Relaxed structures: P-6m2 LiPd(10-11) on Pmc21 AlGaN2(010) [wurtzite (10-10)]

5 cells of LiPd(10-11) on 4 of AlGaN2(010), with [1-10-1] along [100]; the film is strained by +0.8% and −3.7% in the plane and +1.3% along its normal. The learned potential PET-MAD placed the film on the substrate, for up to three pairs of terminations. DFT then relaxed up to 6 Å on each side of the interface, with the rest of the substrate held and the rest of the film rigid, and the same atoms of each slab alone.

The interface (32 Al, 32 Ga, 30 Li, 64 N and 30 Pd atoms), relaxed in r2SCAN+rVV10:
188
Lattice="-6.2829 0 0 -3.1415 -10.1755 0 0 0 46.08" pbc="T T F"
N -6.283 -8.211 6.916
N -3.141 -8.211 6.916
N -6.283 -3.123 6.916
N -3.141 -3.123 6.916
Ga -6.283 -10.006 7.129
Ga -3.142 -10.006 7.129
Ga -6.283 -4.918 7.129
Ga -3.142 -4.918 7.129
Al -7.853 -7.644 7.678
Al -4.711 -7.644 7.678
Al -4.711 -2.557 7.678
Al -1.57 -2.557 7.678
N -7.853 -5.753 7.784
N -4.712 -5.753 7.784
N -4.712 -0.666 7.784
N -1.57 -0.666 7.784
N -7.854 -8.281 9.52
N -4.713 -8.281 9.52
N -4.713 -3.193 9.52
N -1.571 -3.193 9.52
Al -7.854 -10.164 9.604
Al -4.712 -10.164 9.604
Al -4.712 -5.076 9.604
Al -1.571 -5.076 9.604
Ga -6.283 -7.645 10.447
Ga -3.142 -7.645 10.447
N -6.283 -5.677 10.429
N -3.142 -5.677 10.429
Ga -6.283 -2.558 10.447
Ga -3.142 -2.558 10.447
N -6.283 -0.589 10.429
N -3.142 -0.589 10.429
Ga -6.283 -10.173 12.287
Ga -3.142 -10.173 12.287
N -6.283 -8.212 12.316
N -3.142 -8.212 12.316
Ga -6.283 -5.086 12.287
Ga -3.142 -5.086 12.287
N -6.283 -3.124 12.316
N -3.142 -3.124 12.316
Al -7.854 -7.631 13.188
Al -4.712 -7.631 13.188
N -7.854 -5.743 13.225
N -4.712 -5.743 13.225
Al -4.712 -2.544 13.188
Al -1.571 -2.544 13.188
N -4.712 -0.655 13.225
N -1.571 -0.655 13.225
N -7.854 -8.287 14.953
N -4.712 -8.287 14.953
Al -4.712 -5.088 14.991
Al -1.571 -5.088 14.991
N -4.712 -3.199 14.953
N -1.571 -3.199 14.953
Al -4.712 0 14.991
Al -1.571 0 14.991
Ga -6.283 -7.629 15.892
Ga -3.142 -7.629 15.892
N -6.283 -5.668 15.863
N -3.142 -5.668 15.863
Ga -6.283 -2.542 15.892
Ga -3.142 -2.542 15.892
N -6.283 -0.58 15.863
N -3.142 -0.58 15.863
Ga -6.283 -10.173 17.722
Ga -3.142 -10.173 17.722
Ga -6.283 -5.086 17.722
Ga -3.142 -5.086 17.722
N -6.283 -8.212 17.751
N -3.142 -8.212 17.751
N -6.283 -3.124 17.751
N -3.142 -3.124 17.751
Al -7.854 -7.631 18.623
Al -4.712 -7.631 18.623
Al -4.712 -2.544 18.623
Al -1.571 -2.544 18.623
N -7.854 -5.743 18.661
N -4.712 -5.743 18.661
N -4.712 -0.655 18.661
N -1.571 -0.655 18.661
N -7.854 -8.287 20.388
N -4.712 -8.287 20.388
Al -4.712 -5.088 20.426
Al -1.571 -5.088 20.426
N -4.712 -3.199 20.388
N -1.571 -3.199 20.388
Al -4.712 0 20.426
Al -1.571 0 20.426
Ga -6.283 -7.629 21.327
Ga -3.142 -7.629 21.327
N -6.283 -5.668 21.298
N -3.142 -5.668 21.298
Ga -6.283 -2.542 21.327
Ga -3.142 -2.542 21.327
N -6.283 -0.58 21.298
N -3.142 -0.58 21.298
Ga -9.422 -10.172 23.161
N -6.269 -8.218 23.174
N -3.146 -8.212 23.188
Ga -6.278 -5.086 23.16
Ga -3.159 -5.091 23.163
N -6.281 -3.127 23.173
N -3.166 -3.131 23.179
Ga -3.148 0 23.151
Al -7.838 -7.63 24.019
Al -1.581 -2.528 23.994
Al -4.716 -7.627 24.073
N -7.858 -5.752 24.06
N -4.721 -5.736 24.127
Al -4.727 -2.545 24.077
N -4.711 -0.657 24.085
N -1.577 -0.644 24.077
N -1.575 -3.233 25.707
N -7.796 -8.303 25.767
Al -7.855 -5.1 25.824
N -4.719 -8.297 25.869
Al -4.741 -5.121 25.95
N -4.76 -3.212 25.886
Al -4.674 -0.015 25.876
Al -1.604 -0.029 25.873
N -6.273 -0.567 26.65
Ga -3.07 -7.643 26.672
Ga -3.08 -2.637 26.715
Ga -6.401 -2.46 26.733
Ga -6.295 -7.599 26.835
N -3.123 -5.693 26.753
N -6.344 -5.637 26.783
N -3.154 -0.673 26.753
Li -8.064 -5.902 28.249
Li -5.726 -9.992 28.412
Li -6.134 -4.312 28.377
Li -4.331 -1.433 28.379
Pd -3.654 -4.336 28.768
Pd -0.105 -0.21 28.781
Pd -7.736 -8.353 28.9
Pd -1.664 -2.429 28.869
Li -3.991 -8.098 28.988
Pd -5.681 -6.541 29.08
Li -6.063 -2.235 30.516
Li -1.715 -4.272 30.568
Li -3.604 -6.238 30.654
Li -4.351 -0.168 30.691
Li -5.647 -8.392 30.799
Pd -3.638 -2.629 30.869
Pd -5.513 -4.645 30.998
Pd -1.775 -0.594 30.951
Pd -3.053 -8.757 31.1
Pd -7.46 -6.709 31.076
Li -5.434 -6.55 32.711
Li -3.535 -4.488 32.719
Li -1.664 -2.495 32.68
Li -6.098 -0.502 32.748
Li -7.37 -8.61 32.819
Pd -3.561 -0.877 33.046
Pd -4.835 -9.025 33.127
Pd -2.955 -6.944 33.127
Pd -7.331 -4.916 33.091
Pd -5.431 -2.881 33.072
Li -2.85 -8.857 34.851
Li -7.248 -6.822 34.851
Li -5.363 -4.787 34.851
Li -3.478 -2.752 34.851
Li -1.593 -0.717 34.851
Pd -6.612 -9.251 35.177
Pd -4.727 -7.216 35.177
Pd -2.842 -5.181 35.177
Pd -7.24 -3.146 35.177
Pd -5.355 -1.111 35.177
Li -4.671 -9.081 36.969
Li -2.786 -7.045 36.969
Li -7.184 -5.01 36.969
Li -5.299 -2.975 36.969
Li -3.414 -0.94 36.969
Pd -8.416 -9.503 37.24
Pd -6.531 -7.468 37.24
Pd -4.646 -5.433 37.24
Pd -2.761 -3.398 37.24
Pd -0.876 -1.363 37.24
Pd -3.965 -9.717 39.234
Li -6.499 -9.288 39.227
Pd -8.363 -7.682 39.234
Li -4.614 -7.253 39.227
Pd -6.478 -5.647 39.234
Li -2.73 -5.218 39.227
Pd -4.593 -3.612 39.234
Li -7.128 -3.183 39.227
Pd -2.708 -1.576 39.234
Li -5.243 -1.147 39.227

The strained slab of P-6m2 LiPd(10-11) alone (30 Li and 30 Pd atoms), relaxed in r2SCAN+rVV10:
60
Lattice="-6.2829 0 0 -3.1415 -10.1755 0 0 0 24" pbc="T T F"
Li -5.616 -10.084 6.52
Li -3.732 -8.048 6.532
Li -8.132 -6.014 6.523
Li -6.247 -3.976 6.523
Li -4.36 -1.943 6.523
Pd -7.543 -8.488 7.192
Pd -5.66 -6.451 7.192
Pd -3.775 -4.417 7.193
Pd -1.89 -2.381 7.193
Pd -6.287 -0.348 7.192
Li -5.553 -8.363 8.806
Li -3.669 -6.328 8.808
Li -1.783 -4.294 8.804
Li -6.181 -2.258 8.806
Li -4.294 -0.224 8.803
Pd -3.074 -8.726 9.201
Pd -7.473 -6.691 9.201
Pd -5.588 -4.655 9.202
Pd -3.703 -2.621 9.202
Pd -1.818 -0.585 9.202
Li -7.377 -8.594 10.908
Li -5.494 -6.558 10.91
Li -3.608 -4.523 10.909
Li -1.723 -2.488 10.908
Li -6.12 -0.453 10.908
Pd -4.867 -8.979 11.282
Pd -2.982 -6.944 11.282
Pd -7.38 -4.909 11.282
Pd -5.495 -2.873 11.283
Pd -3.61 -0.838 11.282
Li -2.905 -8.835 13.024
Li -7.303 -6.8 13.024
Li -5.418 -4.764 13.024
Li -3.533 -2.729 13.024
Li -1.648 -0.694 13.024
Pd -6.667 -9.229 13.35
Pd -4.782 -7.193 13.35
Pd -2.897 -5.158 13.35
Pd -1.012 -3.123 13.35
Pd -5.41 -1.088 13.35
Li -4.726 -9.058 15.142
Li -2.841 -7.023 15.142
Li -7.239 -4.987 15.142
Li -5.354 -2.952 15.142
Li -3.469 -0.917 15.142
Pd -8.471 -9.48 15.413
Pd -6.586 -7.445 15.413
Pd -4.701 -5.41 15.413
Pd -2.816 -3.375 15.413
Pd -0.931 -1.34 15.413
Pd -4.02 -9.694 17.407
Li -6.554 -9.265 17.399
Pd -8.418 -7.659 17.407
Li -4.67 -7.23 17.399
Pd -6.533 -5.624 17.407
Li -2.785 -5.195 17.399
Pd -4.648 -3.589 17.407
Li -7.183 -3.16 17.399
Pd -2.764 -1.554 17.407
Li -5.298 -1.125 17.399
